Relaxed point defects in BaMg2Al2N4 (Cm)

Each is one defect in a periodic cell, named by the atoms that it adds and removes. Nearby atoms may have rearranged, and its site needn't be the most stable one. Unless it was free, the lattice is the bulk crystal's, which may come from another functional.

One interstitial H atom (Al16Ba8HMg16N32, charge +1), loosely relaxed in r2SCAN:
73
Lattice="-5.7824 -6.7729 5.8899 5.7824 -6.7729 -5.8899 5.7986 -6.7729 5.8898" pbc="T T T"
N 6.718 -8.467 -3.78
Al 4.851 -8.523 -3.236
Mg 6.981 -10.164 -2.631
N 4.822 -10.164 -2.257
N 4.737 -6.775 -2.286
H 5.646 -6.774 -1.808
Mg 8.933 -11.861 -1.064
Mg 3.15 -10.153 -1.082
Mg 3.12 -6.774 -0.979
N 2.095 -11.849 -0.768
N 2.085 -8.473 -0.758
N 2.084 -5.075 -0.757
N 7.872 -10.176 -0.742
Ba 5.756 -11.87 -0.004
Ba 5.79 -8.511 0.06
Al 8.324 -13.546 1.113
Al 2.544 -11.814 1.087
Al 8.343 -10.18 1.128
Al 2.547 -8.475 1.121
Al 2.548 -5.073 1.121
N 9.33 -11.87 1.301
N 3.545 -10.158 1.278
N 3.545 -6.774 1.259
N 3.427 -13.547 1.418
N 6.704 -13.547 2.107
N 0.935 -11.854 2.11
N 6.723 -10.167 2.116
N 0.939 -8.469 2.115
N 0.939 -5.079 2.115
Al 4.822 -13.547 2.727
Al -0.932 -11.799 2.655
Al 4.817 -10.171 2.704
Al -0.959 -8.465 2.687
Al 4.817 -6.774 2.688
Al -0.959 -5.083 2.686
Mg 1.669 -13.547 3.029
Mg 6.969 -8.473 3.25
Mg 6.973 -15.234 3.251
Mg 6.973 -11.86 3.251
Mg 1.199 -10.157 3.258
Mg 1.186 -6.774 3.251
N -0.96 -10.157 3.633
N 4.817 -8.466 3.631
N -0.972 -6.774 3.635
N 4.815 -15.243 3.66
N 4.816 -11.85 3.661
Mg -2.632 -10.169 4.809
Mg 3.151 -8.461 4.825
Mg -2.666 -6.774 4.769
Mg 3.167 -15.26 4.89
Mg 3.167 -11.833 4.89
N 2.078 -13.547 5.096
N 2.09 -10.145 5.148
N -3.687 -8.473 5.122
N 2.088 -6.774 5.137
Ba 5.776 -16.913 5.869
Ba 5.775 -13.548 5.906
Ba 0.006 -11.81 5.95
Ba 5.775 -10.178 5.87
Ba -0.027 -8.451 5.885
Ba 5.77 -6.776 5.888
Al 2.553 -13.547 7.007
Al 2.561 -10.141 7.017
Al -3.239 -8.506 6.977
N 3.544 -15.243 7.164
N 3.543 -11.852 7.164
N -2.238 -10.163 7.169
N 3.547 -8.451 7.191
N 0.945 -13.547 8.003
N 0.941 -10.154 8.005
Al -0.965 -10.15 8.595
Mg 1.186 -11.848 9.14
N -0.965 -11.855 9.522

One interstitial H atom (Al16Ba8HMg16N32, charge -1), loosely relaxed in r2SCAN:
73
Lattice="-5.7824 -6.7729 5.8899 5.7824 -6.7729 -5.8899 5.7986 -6.7729 5.8898" pbc="T T T"
N 6.754 -8.492 -3.76
Al 4.847 -8.477 -3.197
Mg 7.012 -10.268 -2.69
N 4.813 -10.165 -2.255
N 4.836 -6.773 -2.254
Mg 8.947 -11.844 -1.16
Mg 3.167 -10.146 -1.045
Mg 3.172 -6.757 -1.027
N 2.128 -11.845 -0.756
N 2.097 -8.459 -0.761
N 7.872 -10.156 -0.737
N 2.111 -5.071 -0.743
Ba 5.78 -11.843 -0.003
Ba 5.791 -8.472 -0.021
Al 8.356 -13.528 1.115
Al 2.57 -11.844 1.115
Al 8.356 -10.161 1.115
Al 2.569 -8.448 1.116
N 3.586 -6.78 1.24
Al 2.533 -5.069 1.211
N 3.553 -13.538 1.278
N 9.346 -11.845 1.297
N 3.553 -10.149 1.278
N 0.7 -5.073 1.882
N 6.739 -13.531 2.119
N 0.955 -11.847 2.111
N 6.741 -10.155 2.122
N 0.969 -8.426 2.131
Al -1.026 -5.074 2.648
Al 4.839 -13.54 2.688
Al -0.951 -11.844 2.699
Al 4.841 -10.147 2.686
Al -0.938 -8.441 2.695
Al 4.86 -6.751 2.682
H 2.632 -5.064 3.01
Mg 6.992 -15.226 3.243
Mg 1.203 -13.551 3.242
Mg 1.203 -10.141 3.239
Mg 6.993 -8.46 3.247
Mg 1.229 -6.649 3.199
Mg 7.006 -11.844 3.265
N 4.825 -15.241 3.622
N 4.822 -11.843 3.627
N -0.946 -10.144 3.637
N 4.825 -8.446 3.619
N -0.969 -6.753 3.637
Mg 3.155 -15.252 4.809
Mg 3.16 -11.845 4.834
Mg 3.157 -8.438 4.807
Mg -2.616 -6.77 4.845
Mg -2.606 -10.159 4.869
N 2.112 -13.55 5.113
N 2.113 -10.139 5.111
N -3.684 -8.458 5.131
N 2.09 -6.76 5.152
Ba 5.787 -16.928 5.877
Ba 5.778 -13.544 5.87
Ba -0.007 -11.846 5.896
Ba 5.779 -10.141 5.869
Ba 0.009 -8.443 5.868
Ba 5.787 -6.766 5.877
Al 2.56 -13.551 6.986
Al 2.557 -10.136 6.985
Al -3.208 -8.468 7.007
N -2.188 -10.134 7.128
N 3.567 -15.235 7.17
N 3.456 -11.843 7.175
N 3.568 -8.455 7.17
N 0.961 -13.555 7.981
N 0.959 -10.133 7.981
Al -0.922 -10.165 8.578
Mg 1.268 -11.844 9.111
N -0.805 -11.847 9.577

One interstitial H atom (Al16Ba8HMg16N32, atomic moments summing to 0.7 μB), loosely relaxed in r2SCAN:
73
Lattice="-5.7824 -6.7729 5.8899 5.7824 -6.7729 -5.8899 5.7986 -6.7729 5.8898" pbc="T T T"
N 6.744 -8.479 -3.779
Al 4.842 -8.468 -3.203
Mg 6.996 -10.184 -2.65
N 4.831 -10.162 -2.254
N 4.832 -6.771 -2.265
Mg 8.952 -11.845 -1.053
Mg 3.168 -10.148 -1.051
Mg 3.166 -6.765 -1.067
N 2.113 -11.844 -0.765
N 2.1 -8.458 -0.766
N 2.107 -5.071 -0.767
N 7.876 -10.143 -0.738
Ba 5.787 -11.842 0.017
Ba 5.788 -8.459 -0.01
Al 8.358 -13.542 1.122
Al 2.571 -11.844 1.109
Al 8.358 -10.147 1.121
Al 2.57 -8.45 1.107
Al 2.576 -5.072 1.108
N 3.557 -13.541 1.274
N 9.352 -11.845 1.274
N 3.557 -10.148 1.273
N 3.572 -6.768 1.251
N 0.844 -5.072 1.977
N 6.746 -13.541 2.119
N 0.958 -11.844 2.104
N 6.746 -10.148 2.118
N 0.962 -8.437 2.111
Al 4.842 -13.541 2.687
Al -0.945 -11.845 2.688
Al 4.843 -10.147 2.686
Al -0.94 -8.449 2.687
Al 4.848 -6.759 2.682
Al -1.012 -5.071 2.696
H 2.461 -5.071 3.044
Mg 6.991 -15.238 3.243
Mg 1.202 -13.545 3.237
Mg 6.994 -11.844 3.248
Mg 1.202 -10.144 3.236
Mg 6.992 -8.451 3.243
Mg 1.214 -6.732 3.24
N 4.828 -15.238 3.627
N 4.83 -11.844 3.628
N -0.95 -10.145 3.625
N 4.828 -8.451 3.627
N -0.952 -6.754 3.635
Mg 3.165 -15.239 4.825
Mg 3.162 -11.844 4.819
Mg -2.615 -10.15 4.825
Mg 3.165 -8.45 4.825
Mg -2.615 -6.767 4.839
N 2.111 -13.541 5.117
N 2.111 -10.147 5.117
N -3.683 -8.458 5.124
N 2.093 -6.772 5.153
Ba 5.795 -16.928 5.881
Ba 5.783 -13.553 5.858
Ba 0.002 -11.842 5.875
Ba 5.784 -10.137 5.859
Ba 0.005 -8.457 5.881
Al 2.57 -13.541 6.989
Al 2.569 -10.147 6.989
Al -3.212 -8.465 6.997
N -2.21 -10.148 7.141
N 3.568 -15.226 7.169
N 3.536 -11.844 7.166
N 3.568 -8.464 7.17
N 0.961 -13.538 7.987
N 0.961 -10.151 7.987
Al -0.935 -10.157 8.572
Mg 1.237 -11.845 9.123
N -0.901 -11.845 9.543
Ba 0.012 -13.536 11.771
